Relaxed structures from a DFT study of cyclo[CCHCHCHCH] adsorbed on W(110)

They can include metastable forms and reference structures, such as a clean host or a free molecule. Learned potentials proposed many of the starting structures, and made any amorphous part.

A slab (C5H4W64), relaxed in rev-vdW-DF2 with the first 32 atoms held:
73
Lattice="10.9878 0 0 -3.6626 10.3594 0 0 0 22.5" pbc="T T F"
W 0 0 6
W 2.747 0 6
W 5.494 0 6
W 8.241 0 6
W -0.916 2.59 6
W 1.831 2.59 6
W 4.578 2.59 6
W 7.325 2.59 6
W -1.831 5.18 6
W 0.916 5.18 6
W 3.663 5.18 6
W 6.41 5.18 6
W -2.747 7.769 6
W 0 7.769 6
W 2.747 7.769 6
W 5.494 7.769 6
W 0.916 1.295 8.243
W 3.663 1.295 8.243
W 6.41 1.295 8.243
W 9.156 1.295 8.243
W 0 3.885 8.243
W 2.747 3.885 8.243
W 5.494 3.885 8.243
W 8.241 3.885 8.243
W -0.916 6.475 8.243
W 1.831 6.475 8.243
W 4.578 6.475 8.243
W 7.325 6.475 8.243
W -1.831 9.064 8.243
W 0.916 9.064 8.243
W 3.663 9.064 8.243
W 6.41 9.064 8.243
W 0.004 0.003 10.48
W 5.494 0 10.51
W 8.223 0.018 10.504
W -0.908 2.59 10.489
W 1.831 2.591 10.479
W 4.601 2.58 10.503
W 7.321 2.584 10.502
W 0.914 5.181 10.488
W 3.664 5.184 10.48
W 6.407 5.187 10.489
W 9.148 5.168 10.495
W -0.017 7.745 10.452
W -2.745 7.769 10.488
W 2.736 7.774 10.494
W 5.495 7.77 10.479
W -0.908 10.35 10.493
W 9.199 1.319 12.64
W 3.608 1.382 12.639
W 2.752 3.913 12.648
W 5.502 3.933 12.64
W 8.242 3.887 12.646
W -0.914 6.476 12.645
W 1.828 6.488 12.649
W 3.761 9.043 12.64
W -1.817 9.065 12.649
W 6.434 9.079 12.648
W 0.924 1.299 12.661
W 0.011 3.893 12.661
W 4.579 6.484 12.662
W 7.329 6.488 12.661
W 0.891 9.026 12.719
W 6.428 1.322 12.985
C 1.674 10.121 14.421
C 4.883 1.108 14.71
C 3.091 10.162 14.722
H 3.807 1.417 14.801
H 3.754 9.264 14.815
C 7.141 1.108 15.2
C 5.97 1.926 15.194
H 8.12 1.382 15.59
H 5.884 2.94 15.58

A slab (C5H4W64), relaxed in rev-vdW-DF2 with the first 32 atoms held:
73
Lattice="10.9878 0 0 -3.6626 10.3594 0 0 0 22.5" pbc="T T F"
W 0 0 6
W 2.747 0 6
W 5.494 0 6
W 8.241 0 6
W -0.916 2.59 6
W 1.831 2.59 6
W 4.578 2.59 6
W 7.325 2.59 6
W -1.831 5.18 6
W 0.916 5.18 6
W 3.663 5.18 6
W 6.41 5.18 6
W -2.747 7.769 6
W 0 7.769 6
W 2.747 7.769 6
W 5.494 7.769 6
W 0.916 1.295 8.243
W 3.663 1.295 8.243
W 6.41 1.295 8.243
W 9.156 1.295 8.243
W 0 3.885 8.243
W 2.747 3.885 8.243
W 5.494 3.885 8.243
W 8.241 3.885 8.243
W -0.916 6.475 8.243
W 1.831 6.475 8.243
W 4.578 6.475 8.243
W 7.325 6.475 8.243
W -1.831 9.064 8.243
W 0.916 9.064 8.243
W 3.663 9.064 8.243
W 6.41 9.064 8.243
W 0.008 0 10.489
W 2.747 0.001 10.479
W 1.83 2.591 10.488
W 4.579 2.595 10.479
W 7.322 2.597 10.489
W 10.064 2.578 10.495
W -1.829 5.179 10.488
W 0.898 5.155 10.452
W 3.651 5.184 10.494
W 6.411 5.181 10.479
W -2.743 7.772 10.48
W 0.008 7.76 10.494
W 2.747 7.769 10.51
W 5.477 7.788 10.503
W 1.854 10.349 10.504
W 4.574 10.354 10.501
W 3.667 1.323 12.648
W 6.418 1.344 12.639
W 9.158 1.297 12.645
W 0.001 3.887 12.645
W 2.743 3.899 12.649
W -0.901 6.476 12.649
W 4.678 6.453 12.64
W 7.35 6.489 12.648
W 6.453 9.089 12.639
W 0.862 9.152 12.64
W 0.927 1.303 12.661
W 5.495 3.894 12.662
W 8.245 3.898 12.661
W 1.806 6.439 12.72
W -1.823 9.069 12.662
W 3.681 9.091 12.984
C 2.584 7.539 14.422
C 4.003 7.57 14.715
C 2.141 8.887 14.716
H 4.658 6.665 14.807
H 1.069 9.206 14.809
C 4.402 8.872 15.194
C 3.236 9.697 15.196
H 6.823 0.352 15.584
H 5.384 9.138 15.582

A slab (C5H4W64), relaxed in rev-vdW-DF2 with the first 32 atoms held:
73
Lattice="10.9878 0 0 -3.6626 10.3594 0 0 0 22.5" pbc="T T F"
W 0 0 6
W 2.747 0 6
W 5.494 0 6
W 8.241 0 6
W -0.916 2.59 6
W 1.831 2.59 6
W 4.578 2.59 6
W 7.325 2.59 6
W -1.831 5.18 6
W 0.916 5.18 6
W 3.663 5.18 6
W 6.41 5.18 6
W -2.747 7.769 6
W 0 7.769 6
W 2.747 7.769 6
W 5.494 7.769 6
W 0.916 1.295 8.243
W 3.663 1.295 8.243
W 6.41 1.295 8.243
W 9.156 1.295 8.243
W 0 3.885 8.243
W 2.747 3.885 8.243
W 5.494 3.885 8.243
W 8.241 3.885 8.243
W -0.916 6.475 8.243
W 1.831 6.475 8.243
W 4.578 6.475 8.243
W 7.325 6.475 8.243
W -1.831 9.064 8.243
W 0.916 9.064 8.243
W 3.663 9.064 8.243
W 6.41 9.064 8.243
W 5.505 0.01 10.471
W 1.833 2.589 10.478
W 4.572 2.599 10.482
W 7.324 2.587 10.492
W 10.07 2.579 10.489
W 0.898 5.166 10.468
W 3.65 5.191 10.492
W 6.403 5.183 10.49
W 9.131 5.159 10.456
W -2.739 7.761 10.502
W 0.004 7.755 10.499
W 2.732 7.786 10.516
W 5.494 7.773 10.492
W -0.898 10.348 10.5
W -3.652 10.352 10.491
W 4.592 10.352 10.493
W 3.678 1.343 12.646
W 6.421 1.327 12.626
W 0.005 3.868 12.633
W 8.239 3.892 12.647
W 0.932 1.298 12.659
W 9.169 1.288 12.659
W 2.743 3.899 12.654
W 5.492 3.899 12.66
W -0.919 6.414 12.691
W 1.864 6.447 12.735
W 4.6 6.475 12.662
W 7.333 6.47 12.657
W -1.852 9.121 12.681
W 3.694 9.079 12.682
W 6.417 9.063 12.674
W 0.957 9.159 12.782
C 0.272 7.256 14.243
C -0.266 8.609 14.56
C 1.685 7.184 14.774
C 2.03 8.644 14.886
H -1.332 8.789 14.857
C 0.828 9.427 15.038
H 2.987 8.994 15.297
H 4.414 0.053 15.497
H 1.952 6.488 15.582

A slab (C5H4W64), relaxed in rev-vdW-DF2 with the first 32 atoms held:
73
Lattice="10.9878 0 0 -3.6626 10.3594 0 0 0 22.5" pbc="T T F"
W 0 0 6
W 2.747 0 6
W 5.494 0 6
W 8.241 0 6
W -0.916 2.59 6
W 1.831 2.59 6
W 4.578 2.59 6
W 7.325 2.59 6
W -1.831 5.18 6
W 0.916 5.18 6
W 3.663 5.18 6
W 6.41 5.18 6
W -2.747 7.769 6
W 0 7.769 6
W 2.747 7.769 6
W 5.494 7.769 6
W 0.916 1.295 8.243
W 3.663 1.295 8.243
W 6.41 1.295 8.243
W 9.156 1.295 8.243
W 0 3.885 8.243
W 2.747 3.885 8.243
W 5.494 3.885 8.243
W 8.241 3.885 8.243
W -0.916 6.475 8.243
W 1.831 6.475 8.243
W 4.578 6.475 8.243
W 7.325 6.475 8.243
W -1.831 9.064 8.243
W 0.916 9.064 8.243
W 3.663 9.064 8.243
W 6.41 9.064 8.243
W -0.002 0.003 10.484
W 2.747 0.001 10.489
W 5.49 0 10.488
W 1.826 2.594 10.486
W 4.572 2.598 10.483
W 7.34 2.577 10.498
W 10.049 2.605 10.519
W -1.829 5.176 10.491
W 0.927 5.179 10.485
W 3.663 5.179 10.482
W 6.431 5.164 10.503
W -0.001 7.771 10.495
W 2.744 7.768 10.492
W 5.495 7.768 10.478
W 8.233 7.774 10.482
W 4.584 10.344 10.475
W 6.385 1.282 12.623
W 5.442 3.917 12.632
W -0.914 6.505 12.618
W 4.577 6.486 12.65
W 7.317 6.521 12.638
W 3.675 9.069 12.644
W 9.226 1.228 12.723
W 0.933 1.286 12.661
W 3.657 1.301 12.65
W 0.029 3.881 12.659
W 2.744 3.881 12.665
W 1.83 6.473 12.657
W -1.831 9.076 12.66
W 0.92 9.062 12.659
W 6.414 9.06 12.665
W 8.232 3.928 12.949
C 8.749 2.36 14.489
C 7.369 2.683 14.788
C 9.493 3.588 14.78
H 6.55 1.95 14.908
H -0.397 3.63 14.936
C 7.26 4.063 15.178
C 8.568 4.62 15.192
H 6.349 4.58 15.481
H 8.823 5.624 15.526

A slab (C5H4W64), relaxed in rev-vdW-DF2 with the first 32 atoms held:
73
Lattice="10.9878 0 0 -3.6626 10.3594 0 0 0 22.5" pbc="T T F"
W 0 0 6
W 2.747 0 6
W 5.494 0 6
W 8.241 0 6
W -0.916 2.59 6
W 1.831 2.59 6
W 4.578 2.59 6
W 7.325 2.59 6
W -1.831 5.18 6
W 0.916 5.18 6
W 3.663 5.18 6
W 6.41 5.18 6
W -2.747 7.769 6
W 0 7.769 6
W 2.747 7.769 6
W 5.494 7.769 6
W 0.916 1.295 8.243
W 3.663 1.295 8.243
W 6.41 1.295 8.243
W 9.156 1.295 8.243
W 0 3.885 8.243
W 2.747 3.885 8.243
W 5.494 3.885 8.243
W 8.241 3.885 8.243
W -0.916 6.475 8.243
W 1.831 6.475 8.243
W 4.578 6.475 8.243
W 7.325 6.475 8.243
W -1.831 9.064 8.243
W 0.916 9.064 8.243
W 3.663 9.064 8.243
W 6.41 9.064 8.243
W 2.746 0.005 10.488
W 5.495 -0.001 10.496
W 1.819 2.599 10.497
W 4.574 2.589 10.488
W 7.319 2.572 10.466
W 10.065 2.592 10.491
W 0.911 5.186 10.491
W 3.667 5.177 10.478
W 6.42 5.17 10.5
W 9.149 5.185 10.486
W -2.734 7.763 10.501
W 0.015 7.782 10.466
W 2.753 7.767 10.487
W 5.5 7.766 10.486
W -3.659 10.356 10.478
W 4.583 10.355 10.488
W 6.408 1.292 12.64
W 9.16 1.268 12.628
W 5.486 3.878 12.64
W 1.858 6.481 12.628
W -1.827 9.075 12.64
W 0.918 9.067 12.64
W 0.914 1.293 12.653
W 3.667 1.292 12.662
W 2.749 3.887 12.653
W 8.25 3.864 12.723
W -0.892 6.473 12.724
W 4.579 6.467 12.66
W 3.668 9.061 12.659
W 6.417 9.067 12.661
W 0.004 3.882 12.751
W 7.256 6.523 12.764
C 8.322 5.768 14.429
C 8.288 4.331 14.823
C -1.322 6.28 14.822
C -1.299 3.909 14.919
C -0.456 5.099 14.917
H -0.983 2.981 15.397
H 7.491 3.89 15.423
H 0.523 5.111 15.398
H -1.173 7.176 15.427
